Relaxed structures: Cmcm Ta3N5(001) on Fm-3m RbF(100)

4 cells of Ta3N5(001) on 5 of RbF(100), with [100] along [011]; the film is strained by +2.0% and −3.5% in the plane and +0.5% along its normal. The learned potential PET-MAD placed the film on the substrate, for up to three pairs of terminations. DFT then relaxed up to 6 Å on each side of the interface, with the rest of the substrate held and the rest of the film rigid, and the same atoms of each slab alone.

The interface (35 F, 100 N, 35 Rb and 60 Ta atoms), relaxed in r2SCAN+rVV10:
230
Lattice="3.9514 0 0 0 19.7571 0 0 0 57.6" pbc="T T F"
Rb 0 0.001 6.611
Rb 0 3.952 6.611
Rb 0 7.904 6.611
Rb 0 11.855 6.611
Rb 0 15.806 6.611
F 1.975 1.975 6.665
F 1.975 5.927 6.665
F 1.975 9.878 6.665
F 1.975 13.829 6.665
F 1.975 17.781 6.665
F 0.001 0.005 9.386
Rb 1.985 1.984 9.416
F 0.001 3.956 9.386
Rb 1.985 5.936 9.416
F 0.001 7.907 9.386
Rb 1.985 9.887 9.416
F 0.001 11.859 9.386
Rb 1.985 13.839 9.416
F 0.001 15.81 9.386
Rb 1.985 17.79 9.416
Rb 0 0 12.211
F 1.976 1.976 12.211
Rb 0 3.951 12.211
F 1.976 5.927 12.211
Rb 0 7.903 12.211
F 1.976 9.879 12.211
Rb 0 11.854 12.211
F 1.976 13.83 12.211
Rb 0 15.806 12.211
F 1.976 17.781 12.211
F 0 0 15.005
Rb 1.976 1.976 15.005
F 0 3.951 15.005
Rb 1.976 5.927 15.005
F 0 7.903 15.005
Rb 1.976 9.879 15.005
F 0 11.854 15.005
Rb 1.976 13.83 15.005
F 0 15.806 15.005
Rb 1.976 17.781 15.005
Rb 0 0 17.799
F 1.976 1.976 17.799
Rb 0 3.951 17.799
F 1.976 5.927 17.799
Rb 0 7.903 17.799
F 1.976 9.879 17.799
Rb 0 11.854 17.799
F 1.976 13.83 17.799
Rb 0 15.806 17.799
F 1.976 17.781 17.799
Rb 2.067 1.775 20.397
F 3.849 8.178 20.397
F 0.172 3.621 20.483
Rb 1.703 6.141 20.643
F 0.071 19.673 20.574
Rb 1.902 9.937 20.669
Rb 1.931 13.852 20.748
F 3.943 15.806 20.674
Rb 2.006 17.745 20.699
F 3.89 11.944 20.978
F 3.55 6.025 22.597
Rb 3.463 3.594 23.006
Rb 1.531 6.877 24.236
Rb 3.524 11.668 24.233
F 1.518 13.742 24.505
F 1.479 3.903 24.574
F 3.472 8.912 24.578
F 3.445 18.816 24.566
Rb 3.506 15.954 24.765
Rb 1.467 1.027 24.918
N 3.48 13.337 26.549
N 3.459 3.415 26.556
N 1.491 8.425 26.623
Ta 3.466 8.91 26.633
Ta 1.505 13.777 26.649
N 1.475 18.233 26.56
Ta 1.483 3.975 26.65
Ta 3.451 18.719 26.674
N 3.45 0.738 27.042
N 1.484 5.739 27.022
N 3.466 10.685 27
N 1.504 15.564 26.994
Ta 3.458 2.267 28.326
Ta 1.488 7.225 28.317
Ta 3.474 12.114 28.333
Ta 1.482 17.031 28.333
N 1.483 2.907 28.384
N 3.465 7.857 28.4
N 1.498 12.77 28.392
N 3.457 17.674 28.401
N 3.463 0.793 29.741
N 1.488 5.739 29.749
N 3.468 10.676 29.743
N 1.484 15.6 29.743
N 3.46 3.409 30.185
N 1.488 8.357 30.206
N 3.466 13.295 30.198
N 1.484 18.224 30.186
Ta 1.485 3.923 30.365
Ta 3.463 8.841 30.365
Ta 1.49 13.779 30.376
Ta 3.46 18.732 30.369
Ta 3.463 1.673 31.588
Ta 1.488 6.612 31.588
Ta 3.463 11.551 31.588
Ta 1.488 16.491 31.588
N 1.486 2.178 31.729
N 3.462 7.117 31.729
N 1.486 12.056 31.729
N 3.462 16.996 31.729
N 1.483 4.795 32.199
N 3.459 9.735 32.199
N 1.483 14.674 32.199
N 3.459 19.613 32.199
N 3.462 2.676 33.545
Ta 1.489 3.281 33.547
N 1.486 7.615 33.545
Ta 3.465 8.22 33.547
N 3.462 12.555 33.545
Ta 1.489 13.16 33.547
N 1.486 17.494 33.545
Ta 3.465 18.099 33.547
N 1.486 4.798 34.891
N 3.462 9.737 34.891
N 1.486 14.676 34.891
N 3.462 19.616 34.891
N 1.486 2.178 35.358
N 3.462 7.117 35.358
N 1.486 12.057 35.358
N 3.462 16.996 35.358
Ta 3.464 1.671 35.497
Ta 1.488 6.611 35.497
Ta 3.464 11.55 35.497
Ta 1.488 16.489 35.497
Ta 1.484 3.922 36.758
Ta 3.459 8.861 36.758
Ta 1.484 13.801 36.758
Ta 3.459 18.74 36.758
N 3.461 3.419 36.89
N 1.485 8.358 36.89
N 3.461 13.297 36.89
N 1.485 18.236 36.89
N 3.464 0.8 37.36
N 1.488 5.739 37.36
N 3.464 10.679 37.36
N 1.488 15.618 37.36
Ta 3.459 2.314 38.703
N 1.485 2.917 38.704
Ta 1.483 7.253 38.703
N 3.461 7.856 38.704
Ta 3.459 12.192 38.703
N 1.485 12.796 38.704
Ta 1.483 17.131 38.703
N 3.461 17.735 38.704
N 3.461 0.797 40.05
N 1.485 5.736 40.05
N 3.461 10.676 40.05
N 1.485 15.615 40.05
N 3.461 3.417 40.524
N 1.485 8.356 40.524
N 3.461 13.295 40.524
N 1.485 18.234 40.524
Ta 1.484 3.923 40.659
Ta 3.46 8.863 40.659
Ta 1.484 13.802 40.659
Ta 3.46 18.741 40.659
Ta 3.463 1.673 41.911
Ta 1.488 6.612 41.911
Ta 3.463 11.551 41.911
Ta 1.488 16.491 41.911
N 1.486 2.178 42.052
N 3.462 7.117 42.052
N 1.486 12.056 42.052
N 3.462 16.996 42.052
N 1.483 4.795 42.522
N 3.459 9.735 42.522
N 1.483 14.674 42.522
N 3.459 19.613 42.522
N 3.462 2.676 43.867
Ta 1.489 3.281 43.869
N 1.486 7.615 43.867
Ta 3.465 8.22 43.869
N 3.462 12.555 43.867
Ta 1.489 13.16 43.869
N 1.486 17.494 43.867
Ta 3.465 18.099 43.869
N 1.486 4.798 45.213
N 3.462 9.737 45.213
N 1.486 14.676 45.213
N 3.462 19.616 45.213
N 1.486 2.178 45.681
N 3.462 7.117 45.681
N 1.486 12.057 45.681
N 3.462 16.996 45.681
Ta 3.464 1.671 45.819
Ta 1.488 6.611 45.819
Ta 3.464 11.55 45.819
Ta 1.488 16.489 45.819
Ta 1.487 3.918 47.059
Ta 3.463 8.857 47.059
Ta 1.487 13.796 47.059
Ta 3.463 18.735 47.059
N 3.46 3.395 47.24
N 1.485 8.334 47.24
N 3.46 13.273 47.24
N 1.485 18.213 47.24
N 3.464 0.792 47.658
N 1.489 5.731 47.658
N 3.464 10.671 47.658
N 1.489 15.61 47.658
Ta 3.461 2.205 49.147
N 1.486 2.87 49.053
Ta 1.486 7.144 49.147
N 3.462 7.809 49.053
Ta 3.461 12.084 49.147
N 1.486 12.748 49.053
Ta 1.486 17.023 49.147
N 3.462 17.688 49.053
N 3.46 0.651 50.274
N 1.485 5.59 50.274
N 3.46 10.529 50.274
N 1.485 15.469 50.274
Ta 1.485 3.85 50.757
Ta 3.46 8.789 50.757
Ta 1.485 13.729 50.757
Ta 3.46 18.668 50.757
N 3.459 3.372 50.987
N 1.483 8.311 50.987
N 3.459 13.251 50.987
N 1.483 18.19 50.987

The strained slab of Cmcm Ta3N5(001) alone (100 N and 60 Ta atoms), relaxed in r2SCAN+rVV10:
160
Lattice="3.9514 0 0 0 19.7571 0 0 0 38.4" pbc="T T F"
N 3.446 3.363 6.963
N 1.47 8.302 6.963
N 3.446 13.241 6.963
N 1.47 18.18 6.963
Ta 1.47 3.838 7.148
Ta 3.446 8.777 7.148
Ta 1.47 13.717 7.148
Ta 3.446 18.656 7.148
N 3.446 0.657 7.592
N 1.47 5.596 7.591
N 3.446 10.535 7.592
N 1.47 15.475 7.591
Ta 3.446 2.168 8.78
Ta 1.47 7.108 8.78
Ta 3.446 12.047 8.78
Ta 1.47 16.986 8.78
N 1.47 2.867 8.851
N 3.446 7.806 8.851
N 1.47 12.746 8.851
N 3.446 17.685 8.851
N 3.448 0.771 10.249
N 1.472 5.71 10.249
N 3.448 10.649 10.249
N 1.472 15.588 10.249
N 3.446 3.389 10.673
N 1.47 8.328 10.673
N 3.446 13.267 10.673
N 1.47 18.206 10.673
Ta 1.47 3.883 10.868
Ta 3.446 8.823 10.868
Ta 1.47 13.762 10.868
Ta 3.446 18.701 10.868
Ta 3.448 1.655 12.083
Ta 1.472 6.594 12.083
Ta 3.448 11.533 12.083
Ta 1.472 16.472 12.083
N 1.471 2.16 12.224
N 3.446 7.099 12.224
N 1.471 12.038 12.224
N 3.446 16.977 12.224
N 1.467 4.777 12.694
N 3.443 9.716 12.694
N 1.467 14.656 12.694
N 3.443 19.595 12.694
N 3.447 2.658 14.04
Ta 1.473 3.263 14.041
N 1.471 7.597 14.04
Ta 3.449 8.202 14.041
N 3.447 12.537 14.04
Ta 1.473 13.142 14.041
N 1.471 17.476 14.04
Ta 3.449 18.081 14.041
N 1.47 4.78 15.386
N 3.446 9.719 15.386
N 1.47 14.658 15.386
N 3.446 19.598 15.386
N 1.47 2.16 15.853
N 3.446 7.099 15.853
N 1.47 12.038 15.853
N 3.446 16.978 15.853
Ta 3.448 1.653 15.991
Ta 1.472 6.592 15.991
Ta 3.448 11.532 15.991
Ta 1.472 16.471 15.991
Ta 1.468 3.904 17.253
Ta 3.444 8.843 17.253
Ta 1.468 13.783 17.253
Ta 3.444 18.722 17.253
N 3.445 3.4 17.385
N 1.47 8.339 17.385
N 3.445 13.279 17.385
N 1.47 18.218 17.385
N 3.448 0.782 17.855
N 1.473 5.721 17.855
N 3.448 10.66 17.855
N 1.473 15.6 17.855
Ta 3.444 2.296 19.198
N 1.469 2.899 19.199
Ta 1.468 7.235 19.198
N 3.445 7.838 19.199
Ta 3.444 12.174 19.198
N 1.469 12.777 19.199
Ta 1.468 17.113 19.198
N 3.445 17.717 19.199
N 3.445 0.779 20.544
N 1.47 5.718 20.544
N 3.445 10.658 20.544
N 1.47 15.597 20.544
N 3.445 3.398 21.018
N 1.47 8.338 21.018
N 3.445 13.277 21.018
N 1.47 18.216 21.018
Ta 1.469 3.905 21.153
Ta 3.444 8.844 21.153
Ta 1.469 13.784 21.153
Ta 3.444 18.723 21.153
Ta 3.448 1.655 22.406
Ta 1.472 6.594 22.406
Ta 3.448 11.533 22.406
Ta 1.472 16.472 22.406
N 1.471 2.16 22.547
N 3.446 7.099 22.547
N 1.471 12.038 22.547
N 3.446 16.977 22.547
N 1.467 4.777 23.017
N 3.443 9.716 23.017
N 1.467 14.656 23.017
N 3.443 19.595 23.017
N 3.447 2.658 24.362
Ta 1.473 3.263 24.364
N 1.471 7.597 24.362
Ta 3.449 8.202 24.364
N 3.447 12.537 24.362
Ta 1.473 13.142 24.364
N 1.471 17.476 24.362
Ta 3.449 18.081 24.364
N 1.47 4.78 25.708
N 3.446 9.719 25.708
N 1.47 14.658 25.708
N 3.446 19.598 25.708
N 1.47 2.16 26.175
N 3.446 7.099 26.175
N 1.47 12.038 26.175
N 3.446 16.978 26.175
Ta 3.448 1.653 26.314
Ta 1.472 6.592 26.314
Ta 3.448 11.532 26.314
Ta 1.472 16.471 26.314
Ta 1.472 3.899 27.554
Ta 3.447 8.839 27.554
Ta 1.472 13.778 27.554
Ta 3.447 18.717 27.554
N 3.445 3.377 27.734
N 1.469 8.316 27.734
N 3.445 13.255 27.734
N 1.469 18.194 27.734
N 3.449 0.774 28.153
N 1.473 5.713 28.153
N 3.449 10.652 28.153
N 1.473 15.592 28.153
N 1.47 2.852 29.548
N 3.446 7.791 29.548
N 1.47 12.73 29.548
N 3.446 17.669 29.548
Ta 3.446 2.187 29.642
Ta 1.47 7.126 29.642
Ta 3.446 12.065 29.642
Ta 1.47 17.005 29.642
N 3.445 0.632 30.768
N 1.469 5.572 30.768
N 3.445 10.511 30.768
N 1.469 15.45 30.768
Ta 1.469 3.832 31.252
Ta 3.445 8.771 31.252
Ta 1.469 13.71 31.252
Ta 3.445 18.65 31.252
N 3.443 3.354 31.482
N 1.468 8.293 31.482
N 3.443 13.232 31.482
N 1.468 18.172 31.482
